Relaxed structures from a DFT study of Br on P's site in free-standing monolayer phosphorene

They can include metastable forms and reference structures, such as a clean host or a free molecule. Learned potentials proposed many of the starting structures, and made any amorphous part.

A slab (BrP143, charge -2), relaxed in HSE06:
144
Lattice="19.7035 0 0 0 27.4992 0 0 0 18" pbc="T T F"
P 1.738 2.845 6.891
P 4.97 2.793 6.941
P 0.031 4.239 6.879
P 3.38 4.315 6.918
P 18.292 2.596 7.031
P 8.259 2.731 6.998
P 11.56 2.678 7.032
P 6.642 4.224 6.978
P 9.933 4.169 7.018
P 1.682 7.304 7.016
P 4.981 7.333 7.003
P 8.264 7.316 7.019
P 18.084 7.267 7.034
P 0.016 8.746 7.045
P 3.317 8.783 7.032
P 6.628 8.797 7.035
P 14.676 25.472 7.047
P 13.259 4.092 7.078
P 14.837 7.241 7.065
P 11.549 7.274 7.053
P 13.204 8.721 7.072
P 16.45 8.737 7.065
P 9.921 8.763 7.052
P 1.647 11.874 7.065
P 4.936 11.879 7.065
P 8.228 11.882 7.069
P 11.514 11.877 7.073
P 14.791 11.873 7.078
P 18.07 11.871 7.07
P 0.004 13.343 7.081
P 3.288 13.344 7.078
P 6.579 13.347 7.079
P 9.871 13.348 7.082
P 13.152 13.346 7.085
P 16.429 13.343 7.086
P 1.613 16.469 7.103
P 4.896 16.46 7.098
P 8.185 16.455 7.096
P 11.476 16.464 7.099
P 14.763 16.472 7.101
P 18.042 16.474 7.104
P 3.256 17.933 7.106
P 6.54 17.924 7.1
P 9.824 17.925 7.102
P 13.115 17.936 7.102
P 16.401 17.945 7.107
P 19.68 17.944 7.111
P 4.855 21.048 7.111
P 8.141 21.031 7.109
P 11.433 21.011 7.107
P 1.572 21.076 7.142
P 14.74 21.058 7.12
P 18.027 21.092 7.144
P 3.22 22.53 7.113
P 6.502 22.506 7.105
P 9.792 22.485 7.094
P 13.066 22.494 7.104
P 16.371 22.544 7.139
P 8.113 25.613 7.079
P 11.415 25.582 7.083
P 4.795 25.655 7.135
P 13.087 27.006 7.054
P 16.293 27.005 7.139
P 6.472 27.087 7.062
P 9.78 27.057 7.053
P 3.168 27.152 7.149
P 14.878 2.58 7.166
P 16.583 3.971 7.165
P 19.66 22.572 7.174
P 18.017 25.649 7.167
P 19.537 27.236 7.233
P 1.469 25.774 7.334
P 19.147 1.227 8.93
P 4.891 2.009 9.029
P 1.581 2.131 8.982
P 0.069 4.959 9.006
P 3.355 5.018 9.033
P 9.803 0.424 9.105
P 13.114 0.353 9.128
P 6.495 0.505 9.095
P 3.186 0.608 9.147
P 11.494 1.835 9.093
P 8.19 1.916 9.074
P 13.199 4.945 9.137
P 6.619 5.022 9.063
P 9.903 4.987 9.094
P 11.564 6.43 9.119
P 14.862 6.389 9.139
P 18.128 6.418 9.106
P 1.687 6.456 9.08
P 4.984 6.497 9.069
P 8.273 6.47 9.084
P 0.023 9.556 9.131
P 3.311 9.569 9.121
P 6.603 9.581 9.123
P 9.887 9.573 9.132
P 13.172 9.559 9.146
P 16.446 9.56 9.146
P 1.659 11.03 9.134
P 4.95 11.042 9.134
P 8.246 11.047 9.139
P 11.533 11.033 9.142
P 14.807 11.033 9.149
P 18.086 11.027 9.141
P 16.429 0.231 9.175
P 14.835 1.712 9.214
P 16.513 4.918 9.192
P 3.274 14.154 9.16
P 6.561 14.155 9.16
P 9.851 14.161 9.162
P 13.135 14.164 9.164
P 16.416 14.162 9.166
P 19.695 14.157 9.163
P 1.632 15.625 9.173
P 4.915 15.623 9.169
P 8.201 15.624 9.168
P 11.49 15.632 9.171
P 14.774 15.633 9.173
P 18.055 15.63 9.175
P 6.52 18.744 9.177
P 9.805 18.735 9.182
P 3.242 18.75 9.186
P 13.102 18.752 9.181
P 16.386 18.764 9.187
P 19.665 18.762 9.193
P 1.606 20.226 9.211
P 4.881 20.218 9.187
P 8.164 20.208 9.184
P 11.444 20.206 9.186
P 14.738 20.228 9.194
P 18.024 20.235 9.21
P 3.208 23.346 9.191
P 6.488 23.346 9.174
P 9.772 23.325 9.162
P 13.061 23.311 9.178
P 16.355 23.36 9.217
P 4.846 24.816 9.203
P 8.136 24.801 9.157
P 11.419 24.781 9.166
P 14.686 24.805 9.165
P 19.632 23.375 9.267
P 17.984 24.854 9.259
P 1.589 24.832 9.361
Br 0.434 27.488 11.121

A slab (BrP143, charge -2), relaxed in HSE06:
144
Lattice="19.7035 0 0 0 27.4992 0 0 0 18" pbc="T T F"
P 1.639 11.879 7.028
P 4.92 11.881 7.026
P 8.206 11.885 7.026
P 11.497 11.885 7.026
P 14.783 11.881 7.026
P 18.064 11.879 7.028
P 0 13.352 7.045
P 3.278 13.352 7.043
P 6.561 13.353 7.041
P 9.852 13.353 7.04
P 13.142 13.353 7.041
P 16.425 13.352 7.043
P 1.641 7.239 7.109
P 18.062 7.24 7.109
P 4.929 7.263 7.109
P 8.212 7.28 7.105
P 11.491 7.28 7.105
P 14.774 7.263 7.109
P 0 8.712 7.068
P 3.276 8.72 7.069
P 6.564 8.743 7.064
P 13.139 8.743 7.064
P 16.427 8.72 7.069
P 9.851 8.753 7.061
P 1.636 16.513 7.145
P 4.916 16.502 7.139
P 8.208 16.483 7.132
P 11.495 16.483 7.132
P 14.787 16.502 7.138
P 18.067 16.513 7.145
P 3.305 4.141 7.247
P 16.398 4.141 7.248
P 0 17.989 7.218
P 3.28 17.979 7.208
P 6.57 17.958 7.202
P 9.852 17.951 7.201
P 13.133 17.958 7.201
P 16.423 17.979 7.208
P 0 4.085 7.264
P 6.578 4.132 7.283
P 9.851 4.127 7.288
P 13.124 4.132 7.283
P 1.681 2.647 7.358
P 18.022 2.647 7.356
P 4.941 2.667 7.39
P 8.213 2.664 7.386
P 11.489 2.664 7.386
P 14.761 2.667 7.391
P 1.616 21.144 7.434
P 4.926 21.076 7.396
P 8.211 21.073 7.407
P 11.492 21.073 7.407
P 14.778 21.076 7.395
P 18.088 21.143 7.433
P 6.57 22.537 7.499
P 9.852 22.536 7.498
P 13.133 22.537 7.498
P 3.298 22.565 7.52
P 16.406 22.564 7.519
P 0 22.646 7.579
P 8.201 25.6 7.638
P 11.502 25.601 7.638
P 6.543 27.037 7.636
P 13.16 27.038 7.636
P 9.851 27.051 7.596
P 4.9 25.586 7.706
P 14.802 25.586 7.704
P 3.274 27.043 7.763
P 16.427 27.046 7.763
P 1.517 25.793 7.983
P 18.188 25.8 7.987
P 19.7 0.25 8.778
P 0 9.584 9.127
P 3.281 9.589 9.127
P 6.567 9.603 9.123
P 9.851 9.61 9.122
P 13.137 9.603 9.124
P 16.422 9.589 9.127
P 1.638 11.053 9.106
P 4.918 11.061 9.104
P 8.206 11.072 9.104
P 11.497 11.072 9.104
P 14.785 11.061 9.104
P 18.065 11.053 9.105
P 0 14.136 9.139
P 3.279 14.134 9.137
P 6.561 14.131 9.134
P 9.852 14.125 9.134
P 13.142 14.131 9.134
P 16.424 14.134 9.137
P 1.633 6.49 9.216
P 4.917 6.527 9.217
P 14.786 6.528 9.217
P 18.07 6.491 9.216
P 8.21 6.552 9.214
P 11.493 6.552 9.215
P 1.64 15.602 9.186
P 4.921 15.599 9.181
P 8.209 15.59 9.177
P 11.495 15.59 9.177
P 14.782 15.599 9.181
P 18.063 15.602 9.186
P -0.001 5.012 9.296
P 3.287 5.039 9.287
P 16.416 5.04 9.287
P 6.575 5.083 9.301
P 9.851 5.091 9.302
P 13.128 5.083 9.301
P 9.852 18.65 9.322
P 0 18.694 9.34
P 3.277 18.687 9.328
P 6.566 18.656 9.321
P 13.138 18.656 9.321
P 16.426 18.686 9.328
P 4.933 20.134 9.418
P 8.212 20.114 9.421
P 11.492 20.114 9.421
P 14.77 20.134 9.417
P 1.643 20.159 9.44
P 18.06 20.159 9.439
P 1.615 1.965 9.46
P 4.961 2.039 9.536
P 8.22 1.972 9.512
P 11.482 1.972 9.511
P 14.74 2.04 9.537
P 18.088 1.962 9.458
P 6.567 0.538 9.635
P 9.851 0.505 9.611
P 13.135 0.538 9.635
P 6.585 23.231 9.625
P 13.118 23.231 9.625
P 9.852 23.251 9.616
P 3.315 0.6 9.698
P 16.385 0.6 9.699
P 3.33 23.147 9.662
P 16.375 23.148 9.66
P 0 23.256 9.73
P 4.931 24.672 9.743
P 8.212 24.715 9.685
P 11.491 24.716 9.685
P 14.773 24.672 9.742
P 1.722 24.657 9.85
P 17.982 24.658 9.851
Br 0 27.158 10.974

A slab (BrP143), relaxed in rev-vdW-DF2:
144
Lattice="19.8523 0 0 0 27.2467 0 0 0 18" pbc="T T F"
P 18.271 2.749 6.821
P 16.447 26.656 6.804
P 18.195 25.284 6.932
P 14.958 2.706 7.003
P 14.777 25.196 6.955
P 13.209 26.786 6.995
P 11.619 2.672 7.114
P 13.272 4.176 7.124
P 16.611 4.201 7.13
P 16.537 17.774 7.148
P 11.524 20.798 7.13
P 14.864 20.804 7.106
P 18.205 20.849 7.127
P 9.883 22.317 7.14
P 13.187 22.28 7.097
P 16.518 22.306 7.102
P 11.516 25.337 7.092
P 9.893 26.858 7.149
P 19.578 27.027 7.06
P 9.947 4.155 7.21
P 8.299 7.185 7.235
P 11.612 7.186 7.212
P 14.928 7.177 7.208
P 6.636 8.672 7.23
P 9.955 8.679 7.218
P 13.273 8.671 7.219
P 16.58 8.669 7.22
P 1.663 11.722 7.229
P 4.967 11.721 7.225
P 8.278 11.726 7.21
P 11.59 11.731 7.202
P 14.898 11.732 7.201
P 18.209 11.727 7.213
P 0.011 13.218 7.205
P 3.314 13.216 7.211
P 6.619 13.216 7.205
P 9.931 13.222 7.195
P 13.242 13.227 7.19
P 16.555 13.222 7.195
P 1.649 16.284 7.184
P 4.947 16.285 7.189
P 8.246 16.287 7.18
P 11.56 16.284 7.168
P 14.879 16.282 7.16
P 18.195 16.282 7.168
P 3.297 17.782 7.182
P 6.593 17.785 7.176
P 9.901 17.778 7.166
P 13.219 17.774 7.151
P 19.847 17.777 7.164
P 1.649 20.867 7.175
P 4.901 20.903 7.199
P 8.204 20.855 7.166
P 0.001 22.356 7.16
P 3.255 22.408 7.207
P 6.567 22.376 7.196
P 8.204 25.392 7.199
P 8.297 2.658 7.266
P 0.139 4.113 7.3
P 6.624 4.14 7.314
P 1.681 7.149 7.302
P 4.98 7.171 7.26
P 18.232 7.17 7.257
P 0.038 8.653 7.256
P 3.318 8.657 7.27
P 4.839 25.537 7.334
P 6.59 26.932 7.32
P 1.508 25.708 7.443
P 5.027 2.587 7.467
P 3.282 3.956 7.503
P 3.234 27.116 7.49
P 1.596 2.488 7.789
P 18.557 1.325 8.559
P 16.636 0.226 8.883
P 13.361 0.337 9.113
P 15.054 1.803 9.062
P 14.84 24.581 9.13
P 18.139 24.642 9.119
P 11.716 1.84 9.212
P 14.87 20.064 9.243
P 13.205 23.074 9.213
P 16.513 23.119 9.207
P 11.562 24.577 9.226
P 10.044 0.366 9.276
P 16.591 4.848 9.307
P 9.977 4.913 9.341
P 13.279 4.872 9.277
P 11.643 6.389 9.329
P 14.937 6.351 9.322
P 9.951 9.465 9.34
P 13.258 9.463 9.339
P 16.558 9.464 9.342
P 8.293 10.956 9.338
P 11.603 10.959 9.33
P 14.907 10.961 9.329
P 18.21 10.959 9.343
P 3.306 14.02 9.327
P 6.615 14.017 9.322
P 9.924 14.023 9.312
P 13.234 14.027 9.307
P 16.542 14.026 9.311
P 19.848 14.023 9.321
P 1.651 15.515 9.314
P 4.96 15.512 9.316
P 8.265 15.514 9.307
P 11.576 15.519 9.297
P 14.887 15.521 9.292
P 18.195 15.519 9.3
P 3.285 18.575 9.304
P 6.582 18.584 9.296
P 9.893 18.568 9.286
P 13.216 18.568 9.268
P 16.53 18.576 9.263
P 19.831 18.579 9.281
P 1.632 20.07 9.295
P 4.927 20.079 9.31
P 8.241 20.07 9.288
P 11.553 20.056 9.264
P 18.179 20.073 9.256
P 6.57 23.132 9.327
P 9.903 23.09 9.265
P 19.779 23.149 9.279
P 3.218 23.189 9.341
P 8.257 24.594 9.312
P 8.41 1.869 9.388
P 19.829 4.894 9.412
P 6.667 4.955 9.421
P 1.651 6.394 9.441
P 8.337 6.429 9.367
P 18.19 6.4 9.384
P 5.009 6.455 9.398
P 0.013 9.468 9.368
P 3.326 9.469 9.381
P 6.638 9.464 9.351
P 1.667 10.961 9.362
P 4.983 10.961 9.357
P 4.913 24.637 9.403
P 6.773 0.358 9.469
P 3.363 4.969 9.539
P 1.544 24.678 9.454
P 5.171 1.89 9.601
P 3.455 0.48 9.671
P 2.035 2.169 10.053
Br 0.523 0.895 11.196

A slab (BrP143, charge -1, net moment 1 μB), relaxed in rev-vdW-DF2:
144
Lattice="19.8523 0 0 0 27.2467 0 0 0 18" pbc="T T F"
P 18.398 2.662 6.968
P 1.724 2.825 6.957
P 0.036 4.289 6.961
P 4.991 2.725 7.106
P 3.405 4.289 7.069
P 14.812 25.295 7.148
P 18.152 25.334 7.141
P 19.696 26.925 7.145
P 11.636 2.622 7.193
P 14.987 2.559 7.211
P 8.309 2.661 7.177
P 16.673 4.019 7.232
P 9.99 4.131 7.19
P 13.333 4.078 7.205
P 6.68 4.177 7.156
P 1.689 7.221 7.165
P 5.01 7.231 7.176
P 8.317 7.207 7.196
P 11.628 7.173 7.215
P 14.943 7.161 7.207
P 18.21 7.202 7.168
P 0.016 8.694 7.191
P 3.342 8.715 7.197
P 6.672 8.716 7.207
P 9.984 8.681 7.219
P 13.288 8.653 7.229
P 16.559 8.69 7.21
P 1.662 11.734 7.201
P 4.976 11.734 7.208
P 8.291 11.734 7.214
P 11.599 11.733 7.214
P 14.899 11.735 7.213
P 18.205 11.734 7.203
P 0.006 13.227 7.202
P 3.317 13.225 7.203
P 6.631 13.225 7.207
P 9.943 13.226 7.21
P 13.247 13.23 7.21
P 16.551 13.228 7.206
P 1.639 16.283 7.19
P 4.946 16.279 7.191
P 8.254 16.28 7.191
P 11.565 16.284 7.189
P 14.877 16.288 7.186
P 18.186 16.286 7.187
P 3.293 17.775 7.183
P 6.598 17.773 7.18
P 9.905 17.775 7.181
P 13.218 17.779 7.178
P 16.531 17.781 7.176
P 19.838 17.78 7.181
P 1.616 20.842 7.192
P 8.218 20.844 7.181
P 11.528 20.823 7.174
P 14.851 20.826 7.169
P 4.913 20.853 7.183
P 18.177 20.852 7.186
P 3.256 22.346 7.176
P 6.566 22.343 7.183
P 9.879 22.327 7.174
P 13.187 22.315 7.167
P 16.503 22.325 7.168
P 19.829 22.349 7.205
P 4.864 25.415 7.205
P 8.203 25.395 7.189
P 11.525 25.37 7.189
P 13.203 26.834 7.184
P 16.481 26.794 7.186
P 3.207 26.924 7.186
P 6.543 26.89 7.181
P 9.878 26.871 7.194
P 1.519 25.484 7.335
P 19.191 1.164 8.832
P 1.516 2.118 9.069
P 3.143 0.554 9.246
P 4.888 1.974 9.236
P 0.039 4.89 9.159
P 3.353 4.93 9.232
P 16.651 0.228 9.286
P 13.269 0.347 9.315
P 6.534 0.45 9.29
P 9.903 0.391 9.317
P 11.61 1.85 9.313
P 15.015 1.762 9.317
P 8.249 1.899 9.303
P 16.637 4.846 9.343
P 6.653 4.932 9.289
P 9.97 4.899 9.315
P 13.302 4.861 9.324
P 14.969 6.338 9.326
P 1.679 6.399 9.274
P 5.002 6.431 9.288
P 8.323 6.407 9.311
P 11.648 6.367 9.328
P 18.249 6.382 9.281
P 0.017 9.456 9.327
P 3.33 9.464 9.33
P 6.648 9.47 9.337
P 9.959 9.461 9.343
P 13.269 9.453 9.349
P 16.564 9.461 9.341
P 11.615 10.95 9.338
P 1.668 10.953 9.327
P 4.985 10.96 9.335
P 8.306 10.96 9.34
P 14.912 10.957 9.341
P 18.218 10.953 9.33
P 3.305 14.014 9.325
P 6.616 14.014 9.327
P 9.928 14.021 9.329
P 13.235 14.026 9.328
P 16.542 14.022 9.327
P 19.848 14.017 9.325
P 1.65 15.509 9.319
P 4.959 15.507 9.319
P 8.268 15.51 9.319
P 11.578 15.518 9.319
P 14.889 15.518 9.317
P 18.196 15.514 9.317
P 3.283 18.56 9.307
P 6.583 18.567 9.3
P 9.892 18.562 9.302
P 13.207 18.566 9.299
P 16.52 18.568 9.299
P 19.826 18.567 9.305
P 1.63 20.055 9.315
P 4.929 20.06 9.306
P 8.237 20.057 9.303
P 11.546 20.054 9.299
P 14.861 20.059 9.297
P 18.172 20.062 9.309
P 3.246 23.123 9.304
P 6.551 23.13 9.305
P 9.867 23.106 9.298
P 13.187 23.084 9.292
P 16.5 23.098 9.289
P 19.8 23.116 9.34
P 4.891 24.625 9.323
P 8.216 24.609 9.308
P 11.534 24.582 9.308
P 14.837 24.586 9.288
P 18.14 24.607 9.291
P 1.599 24.62 9.427
Br 19.797 0.095 11.043

A slab (BrP143, charge -2), relaxed in r2SCAN+rVV10:
144
Lattice="19.7268 0 0 0 27.5215 0 0 0 18" pbc="T T F"
P 1.736 2.824 6.944
P 0.037 4.234 6.894
P 3.387 4.293 6.945
P 18.287 2.622 6.998
P 4.975 2.766 7.006
P 6.648 4.198 7.015
P 9.94 4.154 7.042
P 14.857 7.246 7.042
P 1.682 7.304 7
P 4.986 7.332 6.997
P 8.273 7.314 7.009
P 11.564 7.275 7.038
P 18.108 7.275 7.005
P 13.219 8.725 7.05
P 16.471 8.744 7.04
P 0.019 8.754 7.022
P 3.32 8.783 7.018
P 6.635 8.798 7.019
P 9.931 8.764 7.032
P 8.269 2.709 7.057
P 11.571 2.665 7.075
P 16.588 3.999 7.141
P 13.266 4.086 7.09
P 1.651 11.891 7.053
P 4.944 11.895 7.054
P 8.24 11.898 7.059
P 11.531 11.893 7.059
P 14.813 11.89 7.062
P 18.095 11.889 7.054
P 0.007 13.362 7.081
P 3.294 13.362 7.079
P 6.589 13.364 7.08
P 9.885 13.364 7.082
P 13.172 13.363 7.084
P 16.454 13.361 7.084
P 1.621 16.493 7.142
P 4.907 16.486 7.138
P 8.199 16.481 7.135
P 11.495 16.488 7.136
P 14.787 16.496 7.136
P 18.071 16.497 7.14
P 14.897 2.586 7.173
P 3.265 17.959 7.165
P 6.553 17.95 7.159
P 9.842 17.95 7.161
P 13.137 17.96 7.158
P 16.428 17.968 7.162
P 19.709 17.969 7.167
P 11.452 21.034 7.201
P 1.586 21.095 7.24
P 4.87 21.073 7.209
P 8.16 21.058 7.205
P 14.764 21.072 7.208
P 18.061 21.106 7.238
P 6.518 22.532 7.215
P 9.812 22.512 7.201
P 13.092 22.514 7.206
P 3.232 22.553 7.219
P 16.4 22.556 7.232
P 14.705 25.501 7.152
P 8.136 25.629 7.189
P 11.443 25.605 7.192
P 4.815 25.663 7.243
P 13.113 27.031 7.152
P 16.338 27.02 7.236
P 6.491 27.1 7.16
P 9.803 27.075 7.154
P 3.185 27.161 7.247
P 19.694 22.588 7.279
P 18.046 25.646 7.264
P 19.563 27.237 7.305
P 1.481 25.789 7.448
P 19.12 1.237 8.967
P 1.578 2.137 9.047
P 0.059 4.975 9.03
P 4.902 2.012 9.12
P 3.354 5.032 9.058
P 6.626 5.037 9.096
P 9.916 5.003 9.118
P 11.58 6.445 9.122
P 14.88 6.408 9.137
P 18.144 6.437 9.101
P 1.684 6.469 9.086
P 4.987 6.51 9.081
P 8.282 6.485 9.093
P 0.023 9.562 9.126
P 3.314 9.575 9.118
P 6.612 9.586 9.117
P 9.901 9.578 9.124
P 13.191 9.564 9.137
P 16.468 9.565 9.139
P 1.662 11.036 9.132
P 4.957 11.046 9.132
P 11.55 11.037 9.136
P 14.828 11.038 9.144
P 18.109 11.033 9.136
P 8.258 11.052 9.137
P 9.833 0.44 9.209
P 13.157 0.391 9.222
P 6.515 0.512 9.197
P 3.19 0.621 9.238
P 8.211 1.929 9.159
P 11.522 1.863 9.164
P 16.533 4.935 9.191
P 13.219 4.961 9.151
P 3.282 14.151 9.184
P 6.572 14.152 9.182
P 9.868 14.157 9.183
P 13.156 14.16 9.185
P 16.44 14.158 9.189
P 19.723 14.154 9.188
P 1.638 15.622 9.215
P 4.925 15.62 9.211
P 8.216 15.62 9.208
P 11.509 15.628 9.209
P 14.797 15.63 9.211
P 18.082 15.627 9.215
P 16.467 0.259 9.267
P 14.881 1.76 9.253
P 3.254 18.748 9.27
P 6.535 18.745 9.259
P 9.824 18.734 9.263
P 13.125 18.75 9.261
P 16.413 18.76 9.267
P 19.696 18.759 9.276
P 1.615 20.224 9.314
P 4.894 20.219 9.288
P 8.181 20.209 9.283
P 11.467 20.206 9.282
P 14.764 20.226 9.288
P 18.053 20.232 9.311
P 9.796 23.345 9.285
P 13.089 23.326 9.294
P 3.222 23.362 9.314
P 6.507 23.365 9.3
P 16.382 23.363 9.324
P 4.861 24.837 9.326
P 8.157 24.823 9.282
P 11.447 24.801 9.287
P 14.718 24.816 9.278
P 19.665 23.385 9.392
P 18.011 24.858 9.375
P 1.6 24.847 9.489
Br 0.236 27.473 11.106

A slab (BrP143, charge -2), relaxed in rev-vdW-DF2:
144
Lattice="19.8523 0 0 0 27.2467 0 0 0 18" pbc="T T F"
P 1.745 2.803 6.943
P 0.034 4.238 6.927
P 18.387 2.613 6.953
P 5.003 2.736 7.018
P 3.411 4.295 6.978
P 11.641 2.635 7.08
P 8.319 2.675 7.069
P 9.999 4.146 7.078
P 13.343 4.083 7.113
P 6.687 4.188 7.052
P 1.688 7.21 7.07
P 5.018 7.242 7.072
P 8.322 7.228 7.083
P 11.635 7.19 7.112
P 14.95 7.163 7.109
P 18.217 7.194 7.065
P 0.018 8.687 7.106
P 3.337 8.712 7.105
P 6.676 8.736 7.107
P 9.991 8.7 7.12
P 13.301 8.662 7.135
P 16.571 8.686 7.124
P 1.66 11.74 7.126
P 4.973 11.743 7.13
P 8.293 11.749 7.138
P 11.604 11.747 7.137
P 14.906 11.745 7.137
P 18.209 11.74 7.126
P 0.006 13.235 7.143
P 3.313 13.233 7.142
P 6.629 13.235 7.144
P 9.947 13.24 7.148
P 13.255 13.241 7.149
P 16.558 13.237 7.147
P 9.876 22.302 7.142
P 13.176 22.3 7.141
P 14.797 25.232 7.092
P 11.518 25.344 7.136
P 8.189 25.367 7.138
P 9.868 26.84 7.115
P 13.203 26.792 7.103
P 16.452 26.763 7.149
P 6.534 26.864 7.123
P 14.99 2.563 7.151
P 16.684 4.01 7.152
P 1.632 16.294 7.161
P 4.939 16.285 7.158
P 8.252 16.281 7.156
P 11.568 16.29 7.155
P 14.883 16.299 7.154
P 18.187 16.298 7.158
P 3.286 17.783 7.16
P 6.594 17.774 7.154
P 9.904 17.776 7.157
P 13.221 17.786 7.151
P 16.535 17.794 7.155
P 19.836 17.794 7.161
P 4.903 20.838 7.167
P 8.211 20.825 7.163
P 11.523 20.795 7.155
P 14.858 20.833 7.158
P 1.599 20.857 7.198
P 18.182 20.872 7.192
P 3.253 22.342 7.159
P 6.559 22.324 7.159
P 16.506 22.342 7.165
P 19.826 22.378 7.219
P 4.843 25.406 7.196
P 18.168 25.36 7.189
P 3.2 26.927 7.212
P 19.682 26.982 7.23
P 1.493 25.521 7.404
P 19.164 1.232 8.913
P 1.57 2.135 9.063
P 0.046 4.883 9.112
P 3.367 4.934 9.139
P 16.595 0.215 9.225
P 9.902 0.401 9.22
P 13.256 0.356 9.221
P 6.556 0.475 9.21
P 11.605 1.849 9.193
P 8.266 1.914 9.195
P 4.931 2.002 9.158
P 6.664 4.949 9.182
P 9.976 4.916 9.202
P 13.301 4.872 9.228
P 14.972 6.344 9.231
P 1.686 6.395 9.184
P 5.011 6.442 9.182
P 8.331 6.423 9.195
P 11.652 6.381 9.223
P 18.254 6.377 9.188
P 0.021 9.443 9.249
P 3.332 9.454 9.242
P 6.653 9.47 9.242
P 9.963 9.464 9.249
P 1.669 10.941 9.247
P 4.984 10.952 9.25
P 3.197 0.596 9.253
P 14.992 1.751 9.253
P 16.636 4.849 9.262
P 13.275 9.45 9.26
P 16.57 9.451 9.263
P 11.623 10.948 9.255
P 14.92 10.95 9.26
P 18.223 10.94 9.251
P 8.309 10.962 9.258
P 3.302 14.002 9.274
P 6.612 14.003 9.272
P 9.931 14.012 9.274
P 13.24 14.017 9.276
P 16.545 14.013 9.279
P 19.848 14.006 9.278
P 1.648 15.498 9.284
P 4.955 15.496 9.281
P 8.266 15.497 9.278
P 11.582 15.509 9.278
P 14.892 15.51 9.279
P 18.197 15.505 9.283
P 9.887 18.545 9.283
P 3.276 18.556 9.29
P 6.577 18.556 9.278
P 13.21 18.562 9.277
P 16.519 18.572 9.284
P 19.822 18.57 9.295
P 8.233 20.043 9.286
P 11.54 20.041 9.282
P 1.628 20.056 9.32
P 4.925 20.052 9.292
P 14.859 20.062 9.285
P 18.169 20.067 9.313
P 3.243 23.113 9.287
P 6.549 23.12 9.278
P 9.863 23.099 9.258
P 13.18 23.083 9.259
P 16.489 23.113 9.288
P 4.889 24.612 9.309
P 8.212 24.599 9.262
P 11.526 24.576 9.262
P 14.822 24.597 9.25
P 18.123 24.635 9.341
P 19.79 23.139 9.364
P 1.61 24.624 9.482
Br 0.165 27.156 11.073
